Relaxed surfaces of MnTa7Fe8Sb7Te (F-43m)

Miller indices refer to the conventional cell with roughly a = 11.8 Å. A slab's termination, or an adsorbate's site, needn't be the most stable one. Unless it was free, the lattice is the bulk crystal's, which may come from another functional.

A (111) slab (16 Fe, 2 Mn, 14 Sb, 14 Ta and 2 Te atoms, net moment 4.2 μB), relaxed in r2SCAN with the first 24 atoms held:
48
Lattice="8.3433 0 0 -4.1716 7.2733 0 0 0 26.8442" pbc="T T F"
Sb 2.114 3.596 10.904
Sb 6.23 3.596 10.904
Sb 0 7.252 10.894
Sb 4.172 7.261 10.878
Fe 2.071 1.167 11.731
Fe 6.272 1.167 11.731
Fe 4.172 4.913 11.702
Fe 0 4.811 11.754
Ta 0 2.381 12.576
Mn 4.172 2.434 12.572
Ta -2.102 6.035 12.574
Ta 2.102 6.035 12.574
Sb 2.096 1.169 14.285
Sb 6.247 1.169 14.285
Te 0 4.81 14.29
Sb 4.172 4.777 14.268
Fe 0 2.409 15.133
Fe -2.073 6 15.141
Fe 2.073 6 15.141
Fe 4.172 2.372 15.164
Ta 2.097 3.584 16.004
Ta 6.246 3.584 16.004
Ta 0 7.241 16.009
Ta 4.172 7.208 16.001
Te 4.172 2.423 7.357
Sb 0 2.432 7.476
Sb -2.077 6.042 7.483
Sb 2.077 6.042 7.483
Fe 0 0.008 8.285
Fe 4.172 0.028 8.322
Fe -2.087 3.64 8.346
Fe 2.087 3.64 8.346
Ta 2.103 1.21 9.162
Ta 6.24 1.21 9.162
Ta 0 4.822 9.171
Ta 4.172 4.819 9.161
Sb 0 2.382 17.725
Sb 4.172 2.374 17.717
Sb -2.066 5.997 17.736
Sb 2.066 5.997 17.736
Fe 4.172 7.219 18.52
Fe 4.172 0.01 18.571
Fe 2.127 3.558 18.574
Fe 6.216 3.558 18.574
Ta 2.099 1.166 19.333
Ta 6.244 1.166 19.333
Ta 4.172 4.772 19.332
Mn 0 4.79 19.441

A (110) slab (24 Fe, 3 Mn, 21 Sb, 21 Ta and 3 Te atoms, net moment 6.9 μB), relaxed in r2SCAN with the first 24 atoms held:
72
Lattice="8.3847 0 0 0.0826 11.8282 0 0 0 25.3569" pbc="T T F"
Fe 2.085 1.482 11.622
Fe 6.323 1.496 11.622
Te 0.021 2.958 11.622
Sb 4.205 2.966 11.622
Mn 4.269 5.939 11.622
Ta 8.423 5.935 11.622
Fe 2.125 7.397 11.622
Fe 6.42 7.448 11.622
Sb 4.254 8.832 11.622
Sb 0.072 8.878 11.622
Ta 0.084 11.813 11.622
Ta 4.26 11.818 11.622
Sb 2.068 0 13.735
Ta 2.13 2.955 13.723
Ta 6.299 2.958 13.719
Fe 4.215 4.42 13.722
Fe 8.407 4.42 13.694
Sb 2.14 5.908 13.697
Sb 6.302 5.914 13.68
Ta 2.148 8.872 13.696
Ta 6.364 8.869 13.692
Fe 4.256 10.334 13.721
Fe 8.449 10.334 13.693
Sb 6.373 11.822 13.718
Sb 4.247 3.049 7.217
Sb 8.387 3.039 7.295
Sb 0.065 8.878 7.316
Te 4.249 8.955 7.292
Ta 4.186 0.069 7.516
Fe 6.271 1.412 7.486
Fe 2.178 1.475 7.51
Fe 2.17 7.319 7.541
Fe 6.324 7.308 7.521
Mn 8.443 11.78 7.458
Ta 4.238 5.873 7.551
Ta 8.422 5.886 7.592
Ta 2.15 2.934 9.451
Ta 6.285 2.95 9.478
Fe 4.235 4.439 9.526
Ta 2.155 8.842 9.492
Ta 6.367 8.854 9.492
Fe 4.265 10.376 9.527
Sb 2.136 11.796 9.539
Fe 0.031 4.454 9.562
Sb 2.162 5.875 9.605
Sb 6.303 5.89 9.613
Fe 8.452 10.315 9.551
Sb 6.39 11.805 9.567
Te 4.251 8.826 15.735
Mn 8.38 0.013 15.847
Fe 2.121 1.522 15.824
Fe 6.288 1.517 15.821
Sb 4.211 2.919 15.771
Sb 8.4 2.916 15.753
Ta 8.417 5.884 15.848
Fe 2.171 7.427 15.8
Fe 6.318 7.418 15.801
Sb 8.44 8.847 15.764
Ta 4.274 11.801 15.821
Ta 4.232 5.859 15.855
Fe 4.261 10.205 17.742
Ta 2.108 2.937 17.804
Ta 6.313 2.933 17.802
Fe 4.219 4.354 17.827
Fe 8.411 4.372 17.831
Ta 2.172 8.863 17.788
Ta 6.33 8.86 17.79
Fe 8.453 10.406 17.803
Sb 2.178 0.051 18.065
Sb 6.187 0.051 18.068
Sb 2.133 5.993 18.053
Sb 6.314 5.99 18.057

A (331) slab (32 Fe, 4 Mn, 28 Sb, 28 Ta and 4 Te atoms, net moment 4.6 μB), relaxed in r2SCAN with the first 36 atoms held:
96
Lattice="8.3847 0 0 -4.0684 18.2262 0 0 0 26.3968" pbc="T T F"
Sb 2.068 0.471 11.486
Sb 6.291 0.469 11.504
Sb 0.072 9.597 11.511
Sb 4.254 9.552 11.522
Fe 6.42 8.206 11.839
Fe 0.105 17.246 11.842
Fe 2.125 8.156 11.85
Fe 4.298 17.252 11.869
Ta 0.039 6.732 12.185
Mn 4.269 6.736 12.184
Ta -2.003 15.828 12.201
Ta 2.213 15.827 12.206
Te 0.021 3.834 12.867
Sb 4.205 3.842 12.865
Sb -2.011 12.943 12.878
Sb 2.151 12.953 12.894
Fe 2.085 2.397 13.204
Fe 6.323 2.411 13.201
Fe 0.064 11.488 13.194
Fe 4.256 11.495 13.221
Ta 0.001 0.94 13.547
Ta 4.177 0.945 13.546
Ta -2.021 10.062 13.528
Ta 2.148 10.066 13.532
Sb 2.14 7.181 14.211
Sb 6.302 7.183 14.193
Sb 0.103 16.264 14.229
Sb 4.305 16.309 14.219
Fe 0.022 5.732 14.549
Fe 2.269 14.917 14.546
Fe 4.215 5.738 14.576
Fe -2.026 14.868 14.558
Ta 2.13 4.312 14.913
Ta 6.299 4.314 14.908
Mn 0.118 13.448 14.891
Ta 4.272 13.444 14.892
Te 4.243 8.554 7.333
Sb 0.06 8.472 7.444
Fe 2.172 7.051 7.885
Fe 6.319 7.064 7.87
Ta 0.046 5.678 8.278
Ta 4.23 5.666 8.268
Sb 0.01 2.862 8.633
Sb 4.213 2.873 8.566
Sb -2.03 11.968 8.791
Sb 2.17 11.967 8.791
Fe 0.071 10.537 9.073
Fe 2.171 1.391 9.155
Fe 6.248 1.377 9.153
Fe 4.257 10.489 9.155
Ta 4.182 0.051 9.513
Ta 2.19 9.054 9.466
Ta 6.327 9.064 9.469
Mn -4.066 18.212 9.481
Te 0.092 15.411 10.021
Sb 4.284 15.38 10.116
Sb 6.305 6.199 10.249
Sb 2.153 6.187 10.251
Fe 0.029 4.789 10.536
Fe 4.224 4.764 10.482
Fe -2.001 13.918 10.51
Fe 2.175 13.913 10.512
Ta 2.148 3.31 10.776
Ta 6.276 3.317 10.781
Ta 0.077 12.501 10.812
Ta 4.263 12.479 10.806
Sb 0.054 10.517 15.549
Te 4.252 10.507 15.519
Sb 2.085 1.392 15.612
Sb 6.291 1.389 15.592
Fe 2.172 9.145 15.898
Fe 6.317 9.137 15.902
Fe 0.117 18.211 15.9
Fe 4.308 18.178 15.965
Ta -1.981 16.712 16.211
Ta 2.195 16.729 16.221
Ta 4.233 7.646 16.307
Ta 0.032 7.65 16.263
Sb 0.022 4.706 16.901
Sb 4.217 4.761 16.911
Sb -2.124 13.978 17.101
Sb 2.268 13.983 17.088
Fe 2.184 3.365 17.239
Fe 6.244 3.353 17.241
Fe 4.257 12.29 17.169
Fe 0.064 12.509 17.163
Ta 4.202 1.91 17.525
Ta -2.06 10.992 17.515
Ta 2.174 10.996 17.508
Mn -0.001 1.913 17.598
Sb 2.112 8.262 18.417
Sb 6.339 8.261 18.423
Fe 0.029 6.588 18.575
Fe 4.222 6.641 18.586
Ta 2.115 5.219 18.84
Ta 6.316 5.216 18.838

A (100) slab (16 Fe, 2 Mn, 14 Sb, 14 Ta and 2 Te atoms, net moment 9.7 μB), relaxed in r2SCAN with the first 20 atoms held:
48
Lattice="8.3433 0 0 0 8.3847 0 0 0 26.7278" pbc="T T F"
Ta 4.172 0.039 11.849
Mn 4.172 4.269 11.845
Ta 0 0.026 11.88
Sb 2.096 2.14 11.876
Sb 6.247 2.14 11.876
Ta 0 4.235 11.885
Sb 2.114 6.302 11.87
Sb 6.23 6.302 11.87
Fe 2.099 0.022 13.364
Fe 6.244 0.022 13.364
Fe 2.071 4.215 13.364
Fe 6.272 4.215 13.364
Te 4.172 0.021 14.826
Ta 2.07 2.13 14.829
Ta 6.273 2.13 14.829
Sb 0 4.223 14.82
Sb 4.172 4.205 14.818
Ta 2.074 6.299 14.826
Ta 6.269 6.299 14.826
Sb 0 0.02 14.866
Fe 2.054 0.047 7.59
Fe 6.289 0.047 7.59
Sb 4.172 0.053 8.819
Te 0 4.232 8.84
Sb 4.172 4.235 8.788
Sb 0 0.04 8.937
Ta 2.127 2.137 8.944
Ta 6.216 2.137 8.944
Ta 2.131 6.34 8.935
Ta 6.212 6.34 8.935
Fe 4.172 6.427 10.337
Fe 0 2.146 10.409
Fe 4.172 2.06 10.356
Fe 0 6.317 10.409
Fe 4.172 2.025 16.269
Fe 0 2.151 16.279
Fe 0 6.282 16.284
Fe 4.172 6.398 16.263
Mn 0 0.023 17.676
Ta 4.172 0.019 17.704
Ta 4.172 4.21 17.725
Ta 0 4.218 17.751
Sb 2.086 2.024 17.881
Sb 6.257 2.024 17.881
Sb 2.089 6.403 17.879
Sb 6.255 6.403 17.879
Fe 2.145 4.215 19.182
Fe 6.198 4.215 19.182
